Relaxed point defects in Li2PCuS4 (I-4)

Each is one defect in a periodic cell, named by the atoms that it adds and removes. Nearby atoms may have rearranged, and its site needn't be the most stable one. Unless it was free, the lattice is the bulk crystal's, which may come from another functional.

Ni in place of one Cu atom (Cu5Li12NiP6S24, charge +1, atomic moments summing to 1.8 μB), loosely relaxed in r2SCAN:
48
Lattice="-8.2702 2.7567 -4.9017 -2.7567 8.2702 4.9017 2.7567 8.2702 -4.9017" pbc="T T T"
Li -5.488 8.317 -7.353
Li -5.496 13.761 -7.354
S -6.744 6.676 -6.134
S -4.276 9.971 -6.059
S -6.783 12.18 -6.074
P -5.541 5.543 -4.93
Li -2.767 8.323 -4.934
Li 2.723 8.283 -4.916
P -5.586 11.026 -4.886
Li -2.738 13.788 -4.864
S -6.644 4.267 -3.778
S -4.35 6.751 -3.779
S 1.115 6.764 -3.72
S -6.691 9.743 -3.735
S -1.153 9.786 -3.744
S -4.433 12.286 -3.663
S -6.596 15.245 -3.655
Cu -5.494 2.8 -2.451
Cu -5.496 8.256 -2.471
Cu -0.031 8.289 -2.451
Li -8.369 10.903 -2.475
Li -2.769 5.517 -2.45
Li -2.749 11.002 -2.441
Cu 0.018 13.774 -2.441
Ni -5.491 13.773 -2.295
S -7.117 12.593 -1.27
S -1.507 1.652 -1.18
S -3.99 3.924 -1.157
S -6.999 7.114 -1.17
S -1.524 7.124 -1.186
S -3.987 9.384 -1.189
S -1.504 12.627 -1.182
S -3.904 14.976 -1.231
S -9.531 9.329 -1.076
P -2.751 2.77 0.009
Li -0.043 5.482 -0.037
P -8.202 8.246 0.039
P -2.753 8.255 0.006
Li -5.506 10.984 -0.041
Li -0.026 10.989 0.042
P -2.724 13.755 0.004
S -3.937 12.552 1.131
S -1.605 3.985 1.207
S -3.884 7.013 1.19
S -7.109 9.522 1.218
S -1.636 9.498 1.205
Li -5.429 8.335 2.41
Cu -2.776 11.063 2.424

Ni in place of one Cu atom (Cu5Li12NiP6S24, charge +3, atomic moments summing to 3.4 μB), loosely relaxed in r2SCAN:
48
Lattice="-8.2702 2.7567 -4.9017 -2.7567 8.2702 4.9017 2.7567 8.2702 -4.9017" pbc="T T T"
Li -5.56 8.391 -7.332
S -6.712 6.674 -6.131
S -4.25 9.958 -6.076
S -6.726 12.222 -6.054
P -5.484 5.559 -4.929
Li -2.779 8.28 -4.902
P -5.533 11.027 -4.891
P 0.004 11.017 -4.884
Li -2.744 13.782 -4.829
S -6.629 4.258 -3.833
S 1.093 6.776 -3.788
S -6.672 9.757 -3.761
S -4.364 6.769 -3.713
S -1.112 9.741 -3.719
S -6.725 15.399 -3.703
S -4.36 12.199 -3.624
Ni -5.537 13.824 -2.585
Cu -5.503 2.825 -2.463
Li -8.198 5.5 -2.487
Li -2.788 5.478 -2.451
Li -8.219 11.042 -2.46
Cu -5.547 8.277 -2.444
Cu 0.012 8.257 -2.398
Li -2.733 10.924 -2.401
Cu 0.033 13.746 -2.431
Li -2.792 16.507 -2.435
S -1.557 1.631 -1.224
S -1.545 7.115 -1.194
S -9.476 9.437 -1.206
S -1.549 12.631 -1.21
S -6.953 12.694 -1.202
S -4.067 14.857 -1.188
S -4.024 3.889 -1.11
S -7.032 7.126 -1.128
S -4.021 9.343 -1.13
Li -0.016 5.484 -0.044
P -2.748 8.238 0.035
P -8.26 8.314 -0.003
Li -5.511 10.979 0.012
Li -0.041 11.034 -0.001
P -2.781 13.738 -0.001
S -1.594 3.972 1.19
S -3.874 7.013 1.247
S -7.141 9.517 1.218
S -1.607 9.49 1.194
S -3.902 12.5 1.196
Cu -2.737 11.006 2.469
Li -2.773 8.275 4.817

Ni in place of one Cu atom (Cu5Li12NiP6S24, atomic moments summing to 0.9 μB), loosely relaxed in r2SCAN:
48
Lattice="-8.2702 2.7567 -4.9017 -2.7567 8.2702 4.9017 2.7567 8.2702 -4.9017" pbc="T T T"
Li -5.525 8.313 -7.356
Li -5.499 13.758 -7.34
S -6.77 6.684 -6.109
S -4.28 9.925 -6.083
S -6.765 12.17 -6.051
Li -2.771 8.259 -4.973
P -5.531 5.536 -4.94
P -5.536 11.014 -4.872
P -0.004 11.034 -4.894
P -5.495 16.545 -4.866
Li -8.25 13.778 -4.826
Li -2.792 13.766 -4.819
S -6.658 4.272 -3.774
S -4.377 6.762 -3.754
S -1.158 9.771 -3.754
S 1.124 6.77 -3.729
S -6.689 9.748 -3.732
S -6.641 15.323 -3.654
S -4.402 12.228 -3.629
Li -2.775 5.513 -2.475
Li -8.3 10.983 -2.456
Cu -5.502 2.797 -2.449
Cu -5.529 8.252 -2.446
Cu -0.014 8.29 -2.444
Li -2.734 10.991 -2.436
Ni -5.489 13.794 -2.441
Cu 0.006 13.776 -2.442
S -7.069 12.683 -1.283
S -1.53 1.647 -1.199
S -4 3.926 -1.152
S -1.531 7.125 -1.189
S -3.995 9.385 -1.183
S -1.496 12.62 -1.168
S -3.966 14.918 -1.23
S -7.026 7.112 -1.142
S -9.514 9.385 -1.144
Li -5.526 11.055 -0.096
Li -0.039 5.497 -0.018
P -2.761 8.255 0.01
P -2.742 13.776 -0.016
S -3.93 12.546 1.132
S -1.608 3.979 1.206
S -3.901 7.018 1.192
S -7.109 9.545 1.187
S -1.629 9.497 1.201
Li -5.5 8.292 2.436
Cu -2.774 11.057 2.424
Li -2.784 8.276 4.871

Ni in place of one Cu atom (Cu15Li32NiP16S64, charge -1), relaxed in r2SCAN:
128
Lattice="0 -11.0269 -9.8034 -11.0269 0 -9.8034 11.0269 0 -9.8034" pbc="T T T"
Li 0.001 -8.268 -26.937
S -1.239 -9.896 -25.707
P -5.503 -11.024 -24.506
P 0.01 -11.014 -24.496
Li 2.675 -8.254 -24.456
P -0.005 -5.519 -24.498
Li -2.674 -8.28 -24.447
S -4.361 -9.796 -23.316
S 1.075 -9.734 -23.297
S -1.067 -6.8 -23.296
Li 2.724 -10.971 -22.09
Cu -5.499 -8.264 -22.055
Ni 0.006 -8.266 -22.061
Cu 5.502 -8.269 -22.057
Li -2.718 -5.565 -22.091
Li -2.702 -10.989 -22.03
Li 2.703 -5.549 -22.036
S -7.035 -9.409 -20.798
S 4.007 -9.428 -20.782
S -1.465 -9.338 -20.829
S 1.472 -7.196 -20.826
S -4.001 -7.108 -20.782
S -1.529 -3.903 -20.808
Li 0.015 -10.944 -19.671
Li -0.017 -5.594 -19.672
Li -5.505 -11.021 -19.606
Li 5.509 -11.024 -19.613
P -2.744 -8.276 -19.626
P 2.749 -8.263 -19.624
Li 5.502 -5.518 -19.607
P 2.752 -2.765 -19.612
Li -0.002 0 -19.595
S 1.602 -4.016 -18.454
S -9.412 -9.504 -18.426
S -3.908 -9.509 -18.431
S 1.629 -9.511 -18.415
S 7.126 -9.506 -18.436
S -7.123 -7.031 -18.436
S -1.627 -7.028 -18.414
S 3.91 -7.03 -18.427
S -3.902 -3.993 -18.429
S -1.613 -1.527 -18.431
Cu -2.759 -11.023 -17.167
Cu 2.766 -11.026 -17.153
Li -5.516 -8.28 -17.159
Li 0.002 -8.269 -17.185
Li 5.521 -8.258 -17.156
Cu -2.761 -5.51 -17.153
Cu 2.761 -5.513 -17.166
Li 0.012 -2.762 -17.16
Cu 2.757 -0.003 -17.155
S -6.769 -9.873 -15.87
S -1.234 -9.884 -15.895
S 4.288 -9.883 -15.886
S -4.284 -6.653 -15.888
S 1.235 -6.652 -15.893
S 6.773 -6.663 -15.866
S -9.786 -6.637 -15.908
S -6.748 -4.366 -15.892
S -1.236 -4.366 -15.882
S 4.282 -4.37 -15.886
S -4.275 -1.143 -15.891
S 1.239 -1.149 -15.892
P -5.52 -11.02 -14.708
P -0.001 -11.025 -14.708
Li -2.758 -8.267 -14.72
Li 2.758 -8.27 -14.719
P -5.52 -5.512 -14.704
P 0.002 -5.511 -14.707
P 5.522 -5.516 -14.707
Li -8.268 -2.759 -14.703
Li -2.756 -2.75 -14.699
Li 2.751 -2.746 -14.708
S -4.369 -9.781 -13.533
S 1.145 -9.787 -13.528
S -1.144 -6.75 -13.528
S 4.372 -6.755 -13.533
S -6.664 -6.742 -13.518
S -9.864 -4.26 -13.54
S -4.373 -4.276 -13.522
S 1.142 -4.276 -13.52
S 6.664 -4.285 -13.519
S -6.652 -1.235 -13.524
S -1.161 -1.245 -13.539
S 4.364 -1.226 -13.522
Li -2.761 -11.021 -12.261
Cu 0.002 -8.267 -12.258
Li -2.752 -5.507 -12.254
Li 2.763 -5.515 -12.26
Cu -11.022 -2.766 -12.264
Cu 5.516 -2.752 -12.268
Cu -0.001 -2.739 -12.264
Cu -5.513 -2.755 -12.247
S -1.518 -9.412 -10.988
S -3.99 -7.127 -10.995
S 1.521 -7.124 -10.988
S -7.045 -3.906 -10.997
S -1.513 -3.896 -10.985
S 3.995 -3.893 -10.993
S -9.512 -1.612 -10.983
S -3.983 -1.605 -10.996
S 1.533 -1.604 -11.003
S 7.036 -1.615 -10.992
P -2.756 -8.267 -9.807
P 2.758 -8.27 -9.806
Li 0.001 -5.51 -9.794
Li 5.52 -5.512 -9.812
P 8.272 -2.763 -9.812
P -2.751 -2.747 -9.809
P 2.759 -2.746 -9.812
S -1.602 -1.497 -8.651
S -1.614 -7.033 -8.622
S -3.898 -3.989 -8.632
S 1.614 -3.982 -8.631
S -7.128 -1.525 -8.629
S 3.905 -1.518 -8.624
Cu -2.753 -5.507 -7.351
Cu 2.76 -5.503 -7.365
Li -5.512 -2.757 -7.355
Li 5.517 -2.755 -7.355
Li -0.009 -2.748 -7.358
Cu 8.272 -0.002 -7.362
S -1.237 -4.359 -6.089
S -4.28 -1.139 -6.084
S 1.238 -1.141 -6.08
Li -2.752 -2.764 -4.905
S -1.142 -1.234 -3.719
Li 2.754 -0.004 -2.451
